Relaxed crystal structures

FeCo6 (C2/m), relaxed in revTPSS:
{"group": "C2/m", "cell": {"a": 8.335, "b": 3.925, "c": 4.616, "beta": 95.66}, "sites": [["Fe", "2a", 0, 0, 0], ["Co", "4i", 0.143, 0, 0.5775], ["Co", "4i", 0.282, 0, 0.1454], ["Co", "4i", 0.4292, 0, 0.7165]]}

FeCo6 (R-3), relaxed in revTPSS:
{"group": "R-3", "cell": {"a": 6.518, "c": 6.047}, "sites": [["Fe", "3a", 0, 0, 0], ["Co", "18f", 0.4298, 0.1414, -0.002]]}
